Relaxed structures: P63/mmc YSF(0001) on P-3m1 BaMg2As2(0001)

4 cells of YSF(0001) on 3 of BaMg2As2(0001), with [1-210] along [1-100]; the film is strained by −3.9% and −3.9% in the plane and +1.9% along its normal. The learned potential PET-MAD placed the film on the substrate, for up to three pairs of terminations. DFT then relaxed up to 6 Å on each side of the interface, with the rest of the substrate held and the rest of the film rigid, and the same atoms of each slab alone.

The interface (18 As, 9 Ba, 24 F, 18 Mg, 24 S and 24 Y atoms), relaxed in r2SCAN+rVV10:
117
Lattice="0 7.7389 0 -6.702 -3.8694 0 0 0 64" pbc="T T F"
Mg -4.472 -2.578 7.66
Mg -2.239 1.292 7.66
Mg -0.004 5.161 7.66
As -2.237 -1.289 8.237
As -4.471 2.58 8.237
As -0.003 2.58 8.237
Ba -6.7 -3.865 10.434
Ba -4.466 0.005 10.434
Ba -2.232 3.874 10.434
As -4.468 -2.58 12.54
As -2.234 1.29 12.54
As 0 5.159 12.54
Mg -2.234 -1.29 13.339
Mg -4.468 2.58 13.339
Mg 0 2.58 13.339
Mg -4.468 -2.58 15.236
Mg -2.234 1.29 15.236
Mg 0 5.159 15.236
As -2.234 -1.29 16.034
As -4.468 2.58 16.034
As 0 2.58 16.034
Ba -4.468 0 18.152
Ba 0 0 18.152
Ba -2.234 3.869 18.152
As -4.468 -2.58 20.269
As -2.234 1.29 20.269
As 0 5.159 20.269
Mg -2.234 -1.29 21.067
Mg -4.468 2.58 21.067
Mg 0 2.58 21.067
Mg -4.468 -2.58 22.965
Mg -2.234 1.29 22.965
Mg 0 5.159 22.965
As -2.234 -1.29 23.763
As -4.468 2.58 23.763
As 0 2.58 23.763
Ba -4.468 0.033 25.87
Ba -2.225 3.848 25.884
Ba -0.01 7.715 25.871
As -4.504 5.118 27.802
As -2.158 1.289 28.112
As -6.678 1.349 28.169
Mg -2.431 -1.31 28.621
Mg -6.56 -1.263 28.68
Mg -4.382 2.643 28.889
F -2.554 5.875 30.459
F -0.439 3.035 30.574
F -3.888 2.067 30.683
F -0.459 7.471 30.798
Y -0.623 5.301 31.046
Y -1.852 1.407 31.164
S -2.39 3.518 33.065
S -5.969 -2.294 33.192
S -2.505 -0.306 33.178
S -5.837 1.585 33.255
Y -3.676 5.444 34.559
Y -3.61 1.609 34.748
Y -0.25 3.506 34.776
Y -0.275 7.404 34.767
S -4.681 -0.367 36.212
S -4.709 3.558 36.214
S -1.472 5.45 36.21
S -1.407 1.593 36.267
F -3.624 1.588 38.585
F -0.273 3.523 38.585
F -3.624 5.457 38.585
F -0.273 7.392 38.585
Y -4.739 -0.347 38.981
Y -1.389 1.587 38.981
Y -4.739 3.522 38.981
Y -1.389 5.457 38.981
F -5.858 -2.281 39.38
F -2.507 -0.347 39.38
F -5.858 1.588 39.38
F -2.507 3.523 39.38
S -4.741 -0.355 41.724
S -1.389 1.579 41.724
S -4.741 3.514 41.724
S -1.389 5.449 41.724
Y -3.623 1.577 43.239
Y -0.272 3.512 43.239
Y -3.623 5.447 43.239
Y -0.272 7.381 43.239
S -5.858 -2.292 44.754
S -2.507 -0.357 44.754
S -5.858 1.577 44.754
S -2.507 3.512 44.754
F -4.74 -0.356 47.096
F -1.389 1.579 47.096
F -4.74 3.514 47.096
F -1.389 5.448 47.096
Y -5.855 -2.29 47.493
Y -2.504 -0.355 47.493
Y -5.855 1.579 47.493
Y -2.504 3.514 47.493
F -3.622 1.579 47.891
F -0.271 3.514 47.891
F -3.622 5.448 47.891
F -0.271 7.383 47.891
S -5.868 -2.291 50.232
S -2.517 -0.357 50.232
S -5.868 1.578 50.232
S -2.517 3.513 50.232
Y -3.652 1.579 51.725
Y -3.652 5.448 51.725
Y -0.26 3.512 51.777
Y -0.26 7.381 51.777
S -4.72 -0.351 53.261
S -1.44 1.581 53.329
S -4.72 3.518 53.261
S -1.44 5.45 53.329
Y -2.592 -0.354 55.238
Y -2.592 3.515 55.238
F -3.313 1.584 55.918
F -3.313 5.454 55.918
F -0.95 -0.339 56.339
F -0.95 3.531 56.339

The strained slab of P63/mmc YSF(0001) alone (24 F, 24 S and 24 Y atoms), relaxed in r2SCAN+rVV10:
72
Lattice="0 7.7389 0 -6.702 -3.8694 0 0 0 40.32" pbc="T T F"
F -3.039 1.579 7.145
F -3.042 5.459 7.156
F -0.608 3.513 7.35
F -0.603 7.382 7.354
Y -1.299 1.577 8.068
Y -1.297 5.447 8.069
S -5.917 -2.288 10.05
S -2.428 -0.353 9.953
S -2.428 3.515 9.952
S -5.916 1.581 10.05
Y -3.644 1.581 11.464
Y -3.644 5.45 11.461
Y -0.251 3.515 11.627
Y -0.251 7.385 11.626
S -4.675 -0.354 13.041
S -4.675 3.516 13.041
S -1.451 1.581 13.075
S -1.451 5.45 13.075
F -3.622 1.578 15.418
F -0.271 3.513 15.418
F -3.622 5.448 15.418
F -0.271 7.382 15.418
Y -4.737 -0.357 15.814
Y -1.386 1.578 15.814
Y -4.737 3.512 15.814
Y -1.386 5.447 15.814
F -5.855 -2.291 16.213
F -2.505 -0.356 16.213
F -5.855 1.579 16.213
F -2.505 3.513 16.213
S -4.738 -0.365 18.557
S -1.387 1.57 18.557
S -4.738 3.504 18.557
S -1.387 5.439 18.557
Y -3.621 1.568 20.073
Y -0.27 3.502 20.073
Y -3.621 5.437 20.073
Y -0.27 7.372 20.073
S -5.855 -2.302 21.587
S -2.505 -0.367 21.587
S -5.855 1.568 21.587
S -2.505 3.502 21.587
F -4.737 -0.365 23.929
F -1.386 1.569 23.929
F -4.737 3.504 23.929
F -1.386 5.439 23.929
Y -5.852 -2.3 24.326
Y -2.501 -0.365 24.326
Y -5.852 1.57 24.326
Y -2.501 3.505 24.326
F -3.619 1.569 24.724
F -0.268 3.504 24.724
F -3.619 5.439 24.724
F -0.268 7.373 24.724
S -5.865 -2.301 27.066
S -2.514 -0.366 27.066
S -5.865 1.568 27.066
S -2.514 3.503 27.066
Y -3.649 1.569 28.558
Y -0.257 3.502 28.61
Y -3.649 5.439 28.558
Y -0.257 7.372 28.61
S -4.718 -0.361 30.094
S -4.718 3.509 30.094
S -1.438 1.571 30.162
S -1.438 5.44 30.162
Y -2.589 -0.364 32.071
Y -2.589 3.506 32.071
F -3.31 1.575 32.751
F -3.31 5.444 32.751
F -0.947 -0.348 33.172
F -0.947 3.521 33.172
